Relaxed surfaces of CaAl2O4 (P21/m)

Miller indices refer to the conventional cell with roughly a = 5.6 Å, b = 3.8 Å, c = 7.1 Å, beta = 101.3°. A slab's termination, or an adsorbate's site, needn't be the most stable one. Unless it was free, the lattice is the bulk crystal's, which may come from another functional.

A (010) slab (12 Al, 6 Ca and 24 O atoms), relaxed in r2SCAN:
42
Lattice="5.5594 0 0 -1.3936 6.9127 0 0 0 24.424" pbc="T T F"
O 0.7 0.422 7.464
O 3.466 0.356 7.473
Ca 0.699 2.889 7.469
O -0.692 4.818 7.473
O 2.091 4.765 7.504
Al 3.465 6.08 7.55
Al 0.711 6.017 7.673
Al 3.461 0.851 9.343
O 2.033 2.086 9.329
O 4.903 2.066 9.327
Ca 3.471 3.915 9.348
Al 0.699 0.746 9.366
O 3.479 6.353 9.411
O 0.69 6.396 9.454
O 0.686 0.52 11.268
O 3.477 0.492 11.263
Ca 0.689 2.952 11.26
O -0.734 4.802 11.285
O 2.128 4.78 11.286
Al 0.71 6.013 11.306
Al 3.459 6.119 11.278
Al 0.706 0.794 13.146
Al 3.456 0.9 13.118
O 2.038 2.133 13.138
O 4.9 2.111 13.139
Ca 3.477 3.961 13.164
O 0.689 6.42 13.161
O 3.48 6.393 13.156
O 3.476 0.517 14.97
O 0.687 0.56 15.013
Ca 0.695 2.998 15.076
O -0.737 4.846 15.097
O 2.133 4.826 15.095
Al 0.705 6.061 15.081
Al 3.467 6.167 15.058
Al 3.454 0.896 16.751
Al 0.7 0.832 16.874
O 2.074 2.147 16.92
O 4.858 2.095 16.951
Ca 3.467 4.024 16.955
O 3.466 6.491 16.96
O 0.7 6.557 16.951

A (101) slab (12 Al, 6 Ca and 24 O atoms), relaxed in r2SCAN:
42
Lattice="3.7616 0 0 0 9.8046 0 0 0 25.0732" pbc="T T F"
O 0.94 2.126 7.358
Al 2.821 1.81 7.712
O 2.821 3.723 7.665
Al 0.94 3.992 7.658
O 0.94 5.846 7.653
O 2.821 9.802 7.81
Ca 2.821 7.487 7.944
Ca 0.94 0.302 9.204
O 0.94 4.01 9.501
Al 0.94 5.916 9.516
O 0.94 7.786 9.534
O 2.821 1.931 9.599
O 2.821 5.707 9.727
Al 2.821 3.744 9.782
O 0.94 5.993 11.43
Al 0.94 7.981 11.42
O 0.94 0.039 11.549
O 2.821 3.925 11.631
Al 2.821 5.825 11.64
O 2.821 7.694 11.694
Ca 2.821 1.584 11.896
Ca 0.94 4.278 13.177
Al 0.94 0.037 13.434
O 0.94 1.937 13.442
O 0.94 7.973 13.379
O 2.821 5.823 13.524
O 2.821 9.673 13.644
Al 2.821 7.685 13.653
O 0.94 0.155 15.347
Al 0.94 2.118 15.291
O 0.94 3.931 15.474
O 2.821 7.88 15.539
O 2.821 1.852 15.572
Al 2.821 9.75 15.557
Ca 2.821 5.56 15.869
Ca 0.94 8.18 17.129
O 0.94 5.865 17.263
O 2.821 0.016 17.421
Al 2.821 1.87 17.415
O 0.94 2.139 17.408
Al 0.94 4.052 17.361
O 2.821 3.736 17.715

A (001) slab (8 Al, 4 Ca and 16 O atoms), relaxed in r2SCAN:
28
Lattice="3.7616 0 0 0 5.5594 0 0 0 27.8528" pbc="T T F"
Ca 2.821 4.905 7.735
O 0.94 3.598 8.343
O 0.94 0.621 8.38
Al 0.94 2.125 9.459
Al 0.94 4.863 9.755
O 2.821 2.099 9.943
O 2.821 4.878 9.979
O 0.94 0.705 10.995
O 0.94 3.465 10.961
Al 2.821 0.743 11.248
Al 2.821 3.45 11.362
O 2.821 2.047 12.589
O 2.821 4.909 12.563
Ca 0.94 0.68 13.428
Ca 2.821 3.486 14.425
O 0.94 2.119 15.264
O 0.94 4.816 15.289
Al 0.94 0.716 16.49
Al 0.94 3.423 16.605
O 2.821 0.701 16.892
O 2.821 3.461 16.857
O 0.94 2.067 17.91
O 0.94 4.848 17.874
Al 2.821 4.863 18.098
Al 2.821 2.041 18.394
O 2.821 0.568 19.509
O 2.821 3.545 19.473
Ca 0.94 4.82 20.118

A (102) slab (16 Al, 8 Ca and 32 O atoms), relaxed in r2SCAN:
56
Lattice="3.7616 0 0 0 14.295 0 0 0 26.2447" pbc="T T F"
O 0.94 13.384 7.65
Ca 2.821 0.602 7.662
O 2.821 11.386 8.248
Al 0.94 11.615 8.185
O 0.94 9.767 8.383
O 0.94 1.446 8.836
Al 2.821 9.564 8.828
O 2.821 7.871 9.401
Al 0.94 13.985 9.475
O 2.821 13.841 9.666
O 0.94 12.16 9.941
O 0.94 4.2 10.24
Ca 2.821 5.72 10.168
Al 2.821 11.987 10.303
Al 0.94 2.381 10.495
O 2.821 10.205 10.608
Ca 0.94 8.533 10.7
O 2.821 2.075 10.894
O 0.94 0.329 11.206
Al 2.821 0.292 11.453
O 0.94 6.465 11.655
O 2.821 12.714 11.989
Al 0.94 4.639 12.075
O 2.821 4.528 12.321
O 0.94 2.807 12.449
Al 2.821 2.628 12.816
Ca 2.821 10.53 12.918
O 0.94 8.938 13.017
O 2.821 0.795 13.227
Ca 0.94 13.498 13.326
Al 0.94 7.104 13.428
O 2.821 6.925 13.796
O 0.94 5.204 13.924
Al 2.821 5.093 14.17
O 0.94 11.314 14.256
O 2.821 3.267 14.59
Al 0.94 9.441 14.792
O 2.821 9.403 15.039
O 0.94 7.658 15.35
Ca 2.821 1.199 15.544
O 0.94 13.822 15.637
Al 2.821 7.351 15.75
Al 0.94 12.04 15.942
O 2.821 5.532 16.005
Ca 0.94 4.013 16.077
O 2.821 11.868 16.303
O 0.94 10.186 16.579
O 0.94 1.861 16.844
Al 2.821 10.042 16.77
Al 0.94 0.169 17.417
O 2.821 8.286 17.409
O 2.821 14.26 17.862
O 0.94 12.641 17.996
Al 2.821 12.413 18.06
Ca 0.94 9.13 18.582
O 2.821 10.643 18.595
